Relaxed structures from a DFT study of interstitial H in amorphous Ga2O3

They can include metastable forms and reference structures, such as a clean host or a free molecule. Learned potentials proposed many of the starting structures, and made any amorphous part.

A periodic cell (Ga72HO108, charge +1), relaxed in r2SCAN:
181
Lattice="12.8758 0 0 0 12.8758 0 0 0 12.8758" pbc="T T T"
O 0.084 3.22 0.046
O 12.698 6.227 0.009
O 1.687 0.855 0.086
Ga 1.073 7.666 0.129
O 2.989 3.526 0.164
O 2.533 8.934 0.25
Ga 11.097 9.516 0.175
O 7.907 6.227 0.341
O 1.223 11.14 0.297
Ga 11.391 2.347 0.713
O 2.54 6.501 0.845
Ga 3.84 7.83 0.812
H 8.722 2.393 0.88
Ga 1.549 2.502 0.856
Ga 4.75 3.138 0.945
O 12.693 8.864 0.949
O 8.251 12.027 0.948
O 12.017 0.567 1.015
O 4.626 1.25 1.131
O 10.722 4.326 1.125
Ga 6.875 10.754 1.079
Ga 6.719 7.397 1.214
O 6.378 4.052 1.333
O 9.403 1.976 1.445
O 7.555 9.052 1.395
Ga 12.169 5.423 1.513
O 10.384 9.396 1.898
Ga 1.227 10.432 2.003
O 5.537 11.427 2.137
Ga 2.615 5.198 2.159
O 4.797 8.619 2.182
Ga 8.755 0.32 2.262
O 3.825 3.769 2.523
O 0.774 4.841 2.486
Ga 5.443 0.358 2.557
O 11.621 2.435 2.635
O 11.371 6.73 2.564
O 1.516 2.331 2.72
Ga 11.912 8.489 2.676
O 2.738 11.1 2.702
Ga 11.996 0.214 2.846
O 7.139 1.106 2.804
O 6.286 6.464 2.782
Ga 8.826 9.278 2.831
Ga 6.985 4.752 2.895
O 8.82 4.748 3.089
O 0.929 8.813 3.085
Ga 4.257 10.306 3.116
O 12.805 11.381 3.099
Ga 9.988 3.263 3.191
O 10.191 12.779 3.304
O 3.346 6.33 3.457
Ga 0.095 3.369 3.557
O 8.835 7.569 3.636
O 8.061 10.755 3.562
Ga 10.073 6.065 3.726
Ga 3.146 2.468 3.762
Ga 4.907 7.403 3.765
O 4.39 1.014 3.924
O 11.168 4.442 4.129
O 6.41 3.654 4.282
O 9.196 2.111 4.439
O 11.355 9.171 4.385
Ga 7.338 2 4.537
Ga 1.958 8.462 4.54
O 3.744 8.85 4.485
O 12.26 0.932 4.593
O 6.197 8.419 4.719
Ga 12.591 10.506 4.76
O 4.68 11.222 4.811
Ga 10.391 0.653 5.11
O 2.242 1.4 5.133
Ga 7.681 7.445 5.115
O 3.098 3.83 5.206
Ga 3.162 5.656 5.222
Ga 7.761 11.45 5.203
O 6.889 0.299 5.271
O 0.398 3.846 5.327
Ga 3.616 12.773 5.319
O 10.752 6.526 5.437
O 1.761 6.894 5.476
O 4.98 6.099 5.565
O 1.077 9.601 5.707
O 7.748 5.69 5.846
Ga 10.53 8.312 5.813
Ga 5.174 9.681 5.756
Ga 0.599 0.24 5.92
Ga 11.845 4.983 5.91
Ga 6.205 4.535 5.984
O 12.046 11.726 6.03
O 9.315 12.119 5.965
O 2.107 11.97 6.069
Ga 1.714 2.856 6.196
O 8.726 8.564 6.155
O 6.788 10.484 6.478
O 6.839 2.697 6.578
Ga 6.268 0.841 6.909
O 10.384 1.389 6.886
O 4.504 0.437 7.021
O 0.537 1.608 7.161
O 4.53 8.686 7.188
O 11.252 9.194 7.233
Ga 1.883 10.415 7.231
O 12.819 5.978 7.296
Ga 1.38 7.099 7.307
O 10.994 4.23 7.448
Ga 5.006 6.891 7.535
O 3.016 6.178 7.573
Ga 7.514 9.166 7.621
Ga 9.316 0.053 7.651
O 5.253 4.889 7.749
Ga 8.283 6.063 7.672
O 6.898 7.359 7.694
Ga 11.66 10.945 7.766
O 2.397 3.196 7.883
O 7.657 0.682 8.1
O 0.548 11.356 8.144
Ga 11.044 2.53 8.157
O 9.883 6.69 8.234
O 1.439 8.682 8.24
O 3.467 10.794 8.238
Ga 7.803 2.673 8.323
Ga 3.403 4.593 8.363
O 7.738 4.552 8.538
Ga 11.508 5.696 8.63
Ga 3.867 12.572 8.622
O 10.49 12.056 8.716
Ga 10.512 8.515 8.837
Ga 1.267 2.029 8.908
O 8.87 9.291 8.871
Ga 4.535 9.325 9.017
O 2.255 0.424 9.233
O 9.419 2.389 9.229
O 6.379 9.896 9.152
O 12.338 2.33 9.415
O 6.235 2.615 9.395
Ga 5.997 4.454 9.488
O 4.801 7.433 9.469
O 11.869 7.447 9.472
O 11.648 10.008 9.663
Ga 0.414 9.006 9.825
Ga 1.018 12.03 9.768
O 5.255 12.624 9.858
O 4.074 4.418 10.034
O 12.229 5.045 10.27
Ga 7.805 9.757 10.354
O 1.592 3.03 10.511
O 1.523 10.434 10.502
Ga 10.818 11.659 10.636
O 4.185 9.727 10.824
O 12.591 12.714 10.812
Ga 5.782 1.575 10.863
O 6.536 5.512 10.899
Ga 5.853 7.238 10.946
Ga 9.188 1.952 11.037
Ga 12.655 3.372 10.985
O 9.048 10.868 11.032
Ga 5.162 11.26 11.095
O 3.94 1.492 11.218
Ga 3.281 3.248 11.219
Ga 11.881 6.723 11.249
O 0.647 7.857 11.231
O 7.519 8.112 11.158
O 10.012 5.876 11.294
O 7.437 0.981 11.409
O 9.9 0.324 11.474
O 10.834 2.832 11.752
O 5.528 3.222 12.043
Ga 8.917 7.199 11.973
O 10.465 8.203 11.963
Ga 2.579 10.367 11.993
Ga 8.31 12.293 11.954
O 8.415 3.461 12.101
O 6.685 10.963 12.069
Ga 9.964 4.417 12.322
Ga 6.905 4.482 12.443
O 11.389 11.135 12.388
O 3.861 11.691 12.376
Ga 12.868 12.377 12.636
Ga 3.434 0.52 12.732
O 5.347 7.328 12.762

A periodic cell (Ga72HO108, charge +1), relaxed in HSE06:
181
Lattice="12.8758 0 0 0 12.8758 0 0 0 12.8758" pbc="T T T"
O 0.089 3.203 0.034
O 12.704 6.227 0.004
O 1.694 0.85 0.101
Ga 1.075 7.666 0.117
O 2.99 3.516 0.154
O 2.536 8.924 0.221
Ga 11.104 9.501 0.184
O 7.907 6.235 0.334
O 1.207 11.131 0.307
Ga 11.403 2.349 0.72
O 2.546 6.507 0.847
Ga 3.842 7.836 0.801
H 8.746 2.417 0.865
Ga 1.552 2.497 0.854
Ga 4.749 3.137 0.938
O 8.243 12.041 0.946
O 12.019 0.564 1.026
O 12.697 8.85 0.957
O 4.627 1.253 1.136
O 10.739 4.329 1.117
Ga 6.875 10.763 1.088
Ga 6.725 7.4 1.205
O 6.364 4.073 1.331
O 9.407 1.994 1.444
O 7.547 9.058 1.403
Ga 12.172 5.435 1.509
O 10.389 9.386 1.904
Ga 1.224 10.444 2.019
Ga 8.75 0.345 2.244
Ga 2.618 5.203 2.155
O 4.785 8.629 2.175
O 5.543 11.434 2.151
O 3.812 3.765 2.509
O 0.777 4.85 2.476
Ga 5.441 0.365 2.562
O 11.623 2.445 2.639
O 11.378 6.731 2.57
O 1.515 2.348 2.717
Ga 11.919 8.488 2.683
O 2.743 11.101 2.692
O 7.135 1.112 2.807
O 6.292 6.473 2.774
Ga 8.828 9.272 2.83
Ga 11.978 0.196 2.852
Ga 6.989 4.76 2.891
O 8.825 4.752 3.081
O 0.93 8.825 3.097
Ga 4.256 10.314 3.122
O 12.799 11.376 3.112
Ga 9.995 3.272 3.193
O 10.171 12.8 3.297
Ga 0.099 3.386 3.546
O 3.365 6.327 3.451
O 8.838 7.569 3.643
O 8.067 10.737 3.575
Ga 10.077 6.067 3.724
Ga 4.909 7.418 3.743
Ga 3.139 2.468 3.758
O 4.379 1.011 3.922
O 11.168 4.45 4.127
O 6.427 3.665 4.285
O 9.195 2.126 4.439
O 11.367 9.161 4.393
Ga 7.339 2.008 4.534
Ga 1.966 8.463 4.546
O 3.749 8.852 4.476
O 12.241 0.907 4.595
O 6.19 8.402 4.725
Ga 12.596 10.496 4.771
O 4.667 11.216 4.82
Ga 10.377 0.673 5.106
O 2.241 1.404 5.128
Ga 7.681 7.441 5.117
O 3.082 3.835 5.19
Ga 3.179 5.654 5.205
Ga 7.767 11.457 5.2
O 6.893 0.308 5.27
O 0.388 3.84 5.319
Ga 3.61 12.776 5.325
O 10.756 6.524 5.433
O 1.797 6.898 5.488
O 4.979 6.082 5.583
O 1.094 9.606 5.708
Ga 10.53 8.305 5.811
Ga 5.181 9.676 5.754
Ga 0.588 0.237 5.922
Ga 11.846 4.983 5.91
O 7.747 5.693 5.852
Ga 6.209 4.54 5.991
O 12.06 11.709 6.043
O 9.314 12.141 5.957
O 2.099 11.979 6.07
Ga 1.708 2.856 6.186
O 8.729 8.548 6.156
O 6.801 10.472 6.462
O 6.83 2.704 6.58
Ga 6.267 0.852 6.902
O 10.386 1.393 6.894
O 4.509 0.432 7.023
O 0.546 1.607 7.152
O 4.545 8.689 7.192
O 11.246 9.191 7.229
Ga 1.879 10.422 7.236
O 12.823 5.985 7.289
Ga 1.391 7.095 7.314
O 11.011 4.229 7.451
Ga 5.003 6.892 7.545
Ga 9.32 0.056 7.648
O 3.019 6.191 7.615
Ga 7.516 9.159 7.615
Ga 8.28 6.063 7.675
O 6.898 7.356 7.691
O 5.248 4.892 7.763
Ga 11.661 10.937 7.773
O 2.385 3.211 7.872
O 7.662 0.693 8.081
Ga 11.032 2.537 8.166
O 9.885 6.677 8.231
O 1.422 8.683 8.236
O 3.465 10.794 8.232
O 0.545 11.35 8.156
Ga 7.796 2.675 8.327
Ga 3.4 4.594 8.368
O 7.729 4.552 8.534
Ga 11.517 5.697 8.626
Ga 3.864 12.569 8.622
O 10.477 12.038 8.71
Ga 10.516 8.502 8.825
Ga 1.267 2.03 8.893
O 8.872 9.266 8.865
Ga 4.55 9.333 9.016
O 6.393 9.896 9.142
O 2.249 0.422 9.23
O 9.41 2.396 9.236
O 12.338 2.325 9.407
O 6.236 2.616 9.4
Ga 5.99 4.45 9.491
O 4.821 7.445 9.476
O 11.861 7.438 9.475
O 11.645 10 9.658
Ga 0.415 9.009 9.824
Ga 1.014 12.031 9.773
O 5.24 12.624 9.865
O 4.069 4.398 10.036
O 12.222 5.037 10.268
Ga 7.814 9.741 10.336
O 1.586 3.025 10.498
O 1.517 10.438 10.509
Ga 10.806 11.649 10.635
O 4.185 9.747 10.811
O 12.583 12.693 10.821
Ga 5.784 1.583 10.868
O 6.525 5.5 10.908
Ga 9.188 1.946 11.041
Ga 12.654 3.364 10.977
Ga 5.864 7.231 10.95
O 9.028 10.871 11.019
Ga 5.157 11.269 11.107
O 3.946 1.493 11.23
Ga 3.266 3.235 11.213
Ga 11.882 6.716 11.247
O 0.635 7.858 11.226
O 7.527 8.107 11.155
O 10.018 5.871 11.307
O 7.437 0.981 11.401
O 9.888 0.313 11.465
O 10.836 2.822 11.758
Ga 8.296 12.29 11.949
Ga 8.924 7.195 11.972
O 10.467 8.193 11.977
Ga 2.571 10.374 11.995
O 5.545 3.208 12.051
O 8.425 3.455 12.119
O 6.673 10.981 12.086
Ga 9.975 4.408 12.321
Ga 6.911 4.47 12.445
O 11.373 11.12 12.389
O 3.848 11.694 12.377
Ga 12.845 12.358 12.643
Ga 3.437 0.523 12.74
O 5.353 7.342 12.761

A periodic cell (Ga72HO108, net moment 1 μB), relaxed in r2SCAN:
181
Lattice="12.8758 0 0 0 12.8758 0 0 0 12.8758" pbc="T T T"
O 1.675 0.802 0.128
O 0.036 3.137 0.061
Ga 1.092 7.63 0.12
Ga 11.097 9.466 0.145
O 2.962 3.48 0.17
O 2.536 8.898 0.225
O 7.939 6.207 0.302
O 1.207 11.081 0.318
Ga 11.322 2.226 0.714
Ga 3.861 7.837 0.808
Ga 1.517 2.463 0.873
Ga 4.728 3.112 0.932
O 2.588 6.484 0.861
O 12.667 8.771 0.91
O 11.995 0.469 1.014
O 8.282 12.059 0.963
O 4.619 1.232 1.146
Ga 6.768 7.409 1.101
O 10.728 4.343 1.178
Ga 6.928 10.781 1.154
O 6.366 4.014 1.292
O 9.512 2.057 1.444
O 7.576 9.045 1.393
Ga 12.198 5.404 1.512
O 10.399 9.387 1.88
Ga 8.83 0.492 2.148
Ga 1.251 10.507 2.063
Ga 2.644 5.193 2.183
O 4.76 8.682 2.182
O 5.554 11.453 2.163
O 3.86 3.776 2.528
O 0.806 4.836 2.492
Ga 5.48 0.386 2.575
O 11.726 2.362 2.636
O 6.117 6.415 2.574
O 11.41 6.712 2.57
Ga 11.927 8.477 2.65
O 1.563 2.331 2.735
O 2.76 11.201 2.727
O 7.162 1.143 2.783
Ga 8.855 9.246 2.835
Ga 11.965 0.234 2.868
Ga 6.978 4.684 2.855
Ga 9.984 3.21 3.001
O 8.803 4.735 3.056
O 0.95 8.849 3.055
Ga 4.26 10.356 3.127
O 12.798 11.39 3.131
O 10.159 12.77 3.305
O 3.354 6.337 3.493
Ga 0.11 3.363 3.552
O 8.9 7.559 3.647
O 8.012 10.67 3.562
Ga 10.089 6.006 3.692
Ga 4.872 7.46 3.722
Ga 3.171 2.471 3.774
O 4.417 1.022 3.944
H 6.978 6.343 3.853
O 11.165 4.393 4.066
O 6.41 3.633 4.284
O 9.221 2.148 4.421
O 11.361 9.13 4.374
Ga 7.376 1.994 4.511
Ga 1.948 8.454 4.53
O 3.728 8.876 4.487
O 12.239 0.888 4.64
O 6.191 8.379 4.714
Ga 12.564 10.485 4.769
O 4.688 11.225 4.833
Ga 10.348 0.678 5.087
O 2.261 1.387 5.139
Ga 7.685 7.342 5.126
O 6.902 0.292 5.247
O 3.084 3.828 5.212
Ga 7.767 11.438 5.176
O 0.384 3.811 5.331
Ga 3.178 5.657 5.266
Ga 3.602 12.774 5.323
O 10.736 6.466 5.426
O 1.749 6.889 5.462
O 5.003 6.061 5.608
O 1.064 9.582 5.702
Ga 10.518 8.256 5.788
Ga 5.191 9.667 5.752
Ga 0.562 0.192 5.947
Ga 11.811 4.925 5.884
Ga 6.226 4.501 6.003
O 7.794 5.597 5.982
O 9.311 12.1 5.953
O 12.034 11.668 6.063
O 2.095 11.951 6.069
Ga 1.703 2.826 6.197
O 8.713 8.478 6.16
O 6.81 10.454 6.464
O 6.838 2.679 6.598
Ga 6.268 0.825 6.882
O 10.363 1.362 6.885
O 4.506 0.412 7.028
O 0.536 1.572 7.167
O 4.551 8.662 7.178
O 11.241 9.129 7.219
Ga 1.877 10.393 7.223
O 12.803 5.942 7.268
Ga 1.353 7.073 7.288
O 10.982 4.191 7.446
O 2.994 6.136 7.533
Ga 5.021 6.861 7.535
Ga 9.307 0.02 7.645
Ga 7.524 9.125 7.607
O 5.24 4.859 7.786
Ga 8.271 6.005 7.77
O 6.902 7.323 7.755
Ga 11.652 10.882 7.782
O 2.367 3.176 7.891
O 7.638 0.635 8.089
O 0.545 11.321 8.149
Ga 11.007 2.495 8.168
O 1.44 8.652 8.228
O 3.465 10.768 8.229
O 9.877 6.633 8.312
Ga 7.774 2.628 8.356
Ga 3.387 4.568 8.361
O 7.72 4.5 8.644
Ga 11.524 5.644 8.622
Ga 3.872 12.543 8.629
O 10.482 12.019 8.713
Ga 10.523 8.457 8.841
O 8.891 9.268 8.848
Ga 1.245 1.994 8.911
Ga 4.538 9.313 9.005
O 6.389 9.86 9.145
O 2.253 0.39 9.226
O 9.398 2.317 9.23
O 12.309 2.282 9.413
O 6.173 2.555 9.384
Ga 5.953 4.398 9.521
O 4.759 7.418 9.454
O 11.904 7.4 9.461
O 11.651 9.963 9.641
Ga 0.417 8.96 9.819
Ga 1.017 12 9.768
O 5.245 12.578 9.881
O 4.019 4.374 10.045
O 12.276 4.987 10.24
Ga 7.828 9.719 10.327
O 1.556 2.952 10.533
O 1.512 10.402 10.508
Ga 10.796 11.653 10.63
O 4.188 9.714 10.815
O 12.594 12.688 10.814
Ga 5.754 1.52 10.864
O 6.445 5.494 10.919
Ga 5.842 7.237 10.907
Ga 12.614 3.306 11.003
O 9.025 10.86 11.019
Ga 9.158 1.944 11.066
O 7.539 8.061 11.112
Ga 5.17 11.229 11.142
O 3.911 1.432 11.238
Ga 3.246 3.187 11.225
Ga 11.934 6.64 11.233
O 0.679 7.804 11.214
O 7.417 0.954 11.402
O 10.099 5.82 11.355
O 9.887 0.305 11.479
O 10.81 2.809 11.757
O 8.389 3.53 11.894
Ga 8.956 7.148 11.917
O 10.454 8.204 11.889
O 5.493 3.175 12.022
Ga 2.572 10.337 11.992
Ga 8.291 12.277 11.966
O 6.683 10.96 12.131
O 11.394 11.079 12.347
Ga 6.883 4.42 12.41
Ga 9.93 4.36 12.399
O 3.848 11.65 12.406
Ga 12.859 12.32 12.636
O 5.36 7.407 12.719
Ga 3.423 0.48 12.772
O 12.763 6.153 12.866

A periodic cell (Ga72HO108, net moment 1 μB), relaxed in HSE06:
181
Lattice="12.8758 0 0 0 12.8758 0 0 0 12.8758" pbc="T T T"
O 12.8 6.072 0.013
O 0.043 3.042 0.05
Ga 1.038 7.625 0.136
O 1.704 0.737 0.163
O 2.949 3.446 0.152
Ga 10.939 9.485 0.166
O 7.793 6.262 0.293
O 2.524 8.851 0.255
O 1.139 11.002 0.34
Ga 11.319 2.217 0.739
Ga 3.805 7.666 0.683
O 2.492 6.41 0.85
O 12.49 8.648 0.826
Ga 1.528 2.402 0.872
Ga 4.716 3.118 0.902
O 8.259 12.088 0.979
O 12.008 0.461 1.056
O 4.661 1.231 1.124
Ga 6.559 7.48 1.051
O 10.769 4.309 1.224
Ga 6.929 10.792 1.191
O 6.267 4.15 1.276
O 7.548 9.044 1.381
O 9.526 2.058 1.477
Ga 12.18 5.429 1.567
O 4.988 8.234 1.968
O 10.35 9.384 1.954
Ga 1.248 10.598 2.115
Ga 8.829 0.5 2.166
Ga 2.62 5.152 2.188
O 5.549 11.449 2.238
O 3.838 3.743 2.508
O 0.784 4.847 2.539
Ga 5.491 0.424 2.586
O 11.341 6.72 2.604
Ga 11.896 8.483 2.635
O 1.567 2.334 2.736
O 11.736 2.336 2.684
O 2.75 11.36 2.688
O 7.172 1.164 2.813
Ga 7.019 4.583 2.847
O 6.573 6.433 2.844
Ga 8.778 9.193 2.85
Ga 11.941 0.239 2.91
Ga 10.009 3.185 3.036
O 0.937 8.887 2.961
O 8.822 4.686 3.059
H 7.463 6.856 3.139
O 12.779 11.403 3.18
Ga 4.204 10.575 3.267
O 10.136 12.78 3.335
O 3.443 6.28 3.456
Ga 0.131 3.351 3.557
O 7.99 10.643 3.575
Ga 10.045 5.98 3.741
Ga 4.928 7.422 3.695
O 8.692 7.466 3.672
Ga 3.178 2.47 3.779
O 4.418 1.02 3.96
O 11.161 4.397 4.092
O 3.755 8.937 4.177
O 6.41 3.606 4.286
Ga 1.978 8.491 4.424
O 11.422 9.077 4.41
O 9.229 2.151 4.464
Ga 7.387 1.977 4.567
O 12.212 0.844 4.698
O 6.184 8.385 4.723
Ga 12.569 10.472 4.803
O 4.621 11.262 4.968
Ga 10.336 0.693 5.125
O 2.276 1.413 5.149
O 3.076 3.841 5.206
Ga 3.193 5.659 5.241
Ga 7.825 11.439 5.178
O 6.918 0.259 5.264
O 0.378 3.792 5.335
Ga 7.638 7.431 5.345
O 1.801 6.948 5.387
Ga 3.579 12.863 5.418
O 10.681 6.455 5.454
O 5.021 6.091 5.565
O 1.161 9.615 5.641
Ga 10.575 8.245 5.842
Ga 5.26 9.707 5.769
Ga 11.806 4.904 5.873
O 7.786 5.611 5.869
Ga 0.514 0.161 6.018
Ga 6.228 4.479 5.989
O 9.345 12.096 5.977
O 8.789 8.617 6.14
O 12.052 11.607 6.131
O 2.081 11.993 6.123
Ga 1.698 2.827 6.203
O 6.85 10.476 6.468
O 6.865 2.639 6.573
Ga 6.291 0.786 6.904
O 10.355 1.355 6.937
O 4.518 0.442 7.09
O 4.508 8.687 7.098
O 0.542 1.572 7.182
O 12.791 5.977 7.217
Ga 1.36 7.091 7.213
Ga 1.908 10.399 7.226
O 11.303 9.069 7.281
O 11.017 4.165 7.448
O 2.979 6.112 7.442
Ga 5.009 6.884 7.435
O 6.945 7.362 7.513
Ga 7.577 9.188 7.646
O 5.234 4.856 7.724
Ga 8.299 5.971 7.692
Ga 9.343 12.855 7.683
O 2.359 3.172 7.891
Ga 11.695 10.822 7.859
O 7.675 0.614 8.099
Ga 11.005 2.485 8.212
O 1.435 8.636 8.204
O 3.486 10.772 8.245
O 0.579 11.29 8.192
Ga 7.798 2.595 8.34
Ga 3.384 4.571 8.317
O 9.872 6.61 8.295
O 7.707 4.479 8.523
Ga 11.522 5.636 8.578
O 10.543 12.007 8.747
Ga 3.88 12.544 8.68
Ga 1.254 1.97 8.916
Ga 10.557 8.433 8.917
O 8.924 9.217 8.893
Ga 4.573 9.327 8.973
O 6.43 9.832 9.121
O 2.246 0.365 9.268
O 9.394 2.358 9.274
O 4.781 7.414 9.311
O 12.307 2.192 9.44
O 6.189 2.542 9.357
Ga 5.95 4.373 9.448
O 11.89 7.314 9.518
O 11.698 9.89 9.669
Ga 0.46 8.915 9.83
Ga 1.02 11.963 9.816
O 5.251 12.566 9.927
O 4.018 4.367 9.998
O 12.229 4.871 10.193
Ga 7.88 9.697 10.372
O 1.554 2.947 10.521
O 1.526 10.358 10.545
Ga 10.738 11.754 10.682
O 6.493 5.478 10.795
Ga 5.806 7.189 10.793
O 4.224 9.674 10.803
O 8.89 11.105 10.813
Ga 5.756 1.558 10.869
O 12.59 12.644 10.857
Ga 12.606 3.21 11.014
Ga 9.141 2.021 11.118
O 7.43 8.055 11.066
O 3.925 1.448 11.245
Ga 3.242 3.198 11.205
Ga 12.108 6.445 11.197
O 0.746 7.7 11.19
Ga 5.174 11.197 11.165
O 7.409 1.05 11.454
O 9.875 0.389 11.571
O 10.222 6.014 11.621
O 10.796 2.867 11.785
O 9.918 8.643 11.842
O 8.407 3.639 11.939
O 5.496 3.224 12.007
Ga 8.855 7.22 11.982
Ga 2.569 10.299 12.033
Ga 8.238 12.353 11.985
O 6.669 10.992 12.186
Ga 6.859 4.513 12.387
O 11.304 11.1 12.378
O 3.827 11.621 12.404
Ga 9.963 4.426 12.453
O 5.246 7.2 12.55
Ga 12.809 12.27 12.676
Ga 3.449 0.468 12.764

A periodic cell (Ga72HO108, charge -1), relaxed in r2SCAN:
181
Lattice="12.8758 0 0 0 12.8758 0 0 0 12.8758" pbc="T T T"
O 0.047 3.134 0.069
Ga 1.112 7.629 0.109
Ga 11.101 9.448 0.136
O 1.674 0.806 0.168
O 2.973 3.487 0.211
O 2.537 8.892 0.171
O 7.974 6.228 0.263
O 1.199 11.075 0.321
Ga 11.339 2.218 0.713
Ga 3.901 7.87 0.747
Ga 1.527 2.474 0.905
O 2.635 6.506 0.868
O 12.667 8.747 0.897
O 11.981 0.449 1.007
Ga 4.769 3.142 0.988
Ga 6.777 7.442 1
O 8.314 12.034 0.956
O 4.612 1.256 1.18
O 10.755 4.343 1.174
Ga 6.924 10.794 1.168
O 9.529 2.047 1.426
O 6.418 4.024 1.389
O 7.585 9.065 1.366
Ga 12.232 5.399 1.502
O 10.398 9.374 1.866
Ga 8.854 0.476 2.125
O 4.691 8.831 2.113
Ga 1.257 10.552 2.082
Ga 2.683 5.227 2.204
O 5.556 11.488 2.167
O 5.892 6.488 2.273
O 0.837 4.843 2.493
Ga 5.482 0.406 2.589
O 11.738 2.35 2.63
O 3.869 3.795 2.562
O 11.438 6.706 2.558
Ga 11.933 8.476 2.637
O 2.739 11.309 2.74
O 7.183 1.116 2.751
O 1.565 2.335 2.763
Ga 8.843 9.222 2.822
Ga 11.967 0.25 2.871
Ga 9.971 3.219 2.978
O 8.809 4.735 3.03
Ga 6.923 4.885 2.953
O 0.96 8.878 3.05
Ga 4.227 10.423 3.116
O 12.781 11.397 3.135
O 10.165 12.766 3.304
O 3.383 6.366 3.526
Ga 4.902 7.524 3.535
O 8.016 10.666 3.545
Ga 0.105 3.375 3.561
Ga 10.091 5.994 3.648
O 8.881 7.525 3.593
Ga 3.177 2.487 3.799
O 4.425 1.038 3.963
O 11.189 4.379 4.042
H 6.892 5.991 4.157
O 6.411 3.59 4.31
Ga 7.385 1.997 4.438
O 9.231 2.147 4.405
O 3.73 8.909 4.443
O 11.35 9.116 4.36
Ga 1.965 8.452 4.524
O 12.236 0.894 4.648
O 6.177 8.315 4.66
Ga 12.551 10.471 4.766
O 4.697 11.236 4.833
Ga 7.639 7.181 5.032
Ga 10.342 0.679 5.085
O 6.914 0.321 5.241
O 2.27 1.397 5.161
O 3.066 3.845 5.219
Ga 7.754 11.443 5.157
O 0.373 3.803 5.347
Ga 3.229 5.674 5.289
Ga 3.61 12.779 5.332
O 10.731 6.449 5.391
O 1.787 6.9 5.479
O 5.02 5.985 5.738
O 1.063 9.581 5.688
Ga 5.19 9.617 5.695
Ga 10.467 8.232 5.755
Ga 0.565 0.197 5.943
Ga 11.798 4.923 5.875
O 9.298 12.099 5.948
Ga 6.258 4.468 6.027
O 7.833 5.524 6.107
O 8.654 8.362 6.103
O 12.026 11.665 6.052
O 2.091 11.952 6.056
Ga 1.708 2.841 6.214
O 6.809 10.413 6.413
O 6.826 2.701 6.695
Ga 6.277 0.859 6.878
O 10.355 1.36 6.884
O 4.518 0.415 7.03
O 0.541 1.568 7.172
O 12.786 5.955 7.248
O 4.571 8.642 7.156
O 11.213 9.121 7.175
Ga 1.871 10.396 7.208
Ga 1.357 7.064 7.297
O 10.98 4.188 7.448
Ga 7.523 9.069 7.537
Ga 9.29 0.022 7.643
O 2.966 6.122 7.589
Ga 5.029 6.831 7.569
Ga 11.638 10.873 7.763
O 2.365 3.181 7.916
O 5.236 4.851 7.912
Ga 8.256 5.977 7.853
O 6.9 7.3 7.855
O 7.626 0.624 8.106
O 0.534 11.325 8.133
Ga 10.992 2.491 8.17
O 1.434 8.661 8.215
O 3.464 10.774 8.199
Ga 7.751 2.639 8.418
Ga 3.392 4.567 8.423
O 9.877 6.625 8.352
Ga 11.531 5.64 8.618
Ga 3.885 12.541 8.629
O 10.483 12.024 8.7
O 7.734 4.497 8.794
Ga 10.526 8.443 8.809
O 8.908 9.302 8.756
Ga 1.243 1.988 8.914
Ga 4.541 9.326 8.972
O 6.389 9.862 9.109
O 2.259 0.385 9.227
O 9.395 2.296 9.246
O 12.304 2.284 9.407
O 6.155 2.547 9.446
O 11.924 7.403 9.44
O 4.726 7.439 9.453
Ga 5.939 4.387 9.618
O 11.64 9.956 9.609
Ga 0.411 8.956 9.803
Ga 1.007 12.003 9.752
O 5.239 12.591 9.897
O 3.984 4.364 10.125
O 12.312 4.984 10.225
Ga 7.85 9.711 10.239
O 1.48 10.408 10.506
O 1.542 2.909 10.559
Ga 10.788 11.649 10.612
Ga 5.872 7.258 10.847
O 4.155 9.77 10.767
O 12.591 12.691 10.809
Ga 5.754 1.529 10.93
Ga 12.612 3.298 11.003
O 6.391 5.5 11.011
O 7.6 8.037 11.007
O 9.014 10.847 10.988
Ga 9.155 1.937 11.087
Ga 11.964 6.634 11.219
O 0.686 7.802 11.201
Ga 5.165 11.242 11.153
O 3.914 1.432 11.291
Ga 3.214 3.169 11.274
O 10.14 5.8 11.34
O 7.424 0.951 11.431
O 9.883 0.287 11.475
O 10.82 2.8 11.757
O 8.398 3.536 11.914
Ga 8.987 7.135 11.859
O 10.483 8.192 11.858
Ga 2.568 10.346 11.969
Ga 8.282 12.253 11.96
O 5.538 3.167 12.094
O 6.671 10.992 12.148
O 11.395 11.058 12.321
Ga 9.944 4.358 12.403
O 3.84 11.65 12.428
Ga 6.912 4.433 12.5
O 5.396 7.623 12.603
Ga 12.847 12.306 12.629
Ga 3.422 0.478 12.822
O 12.803 6.136 12.851
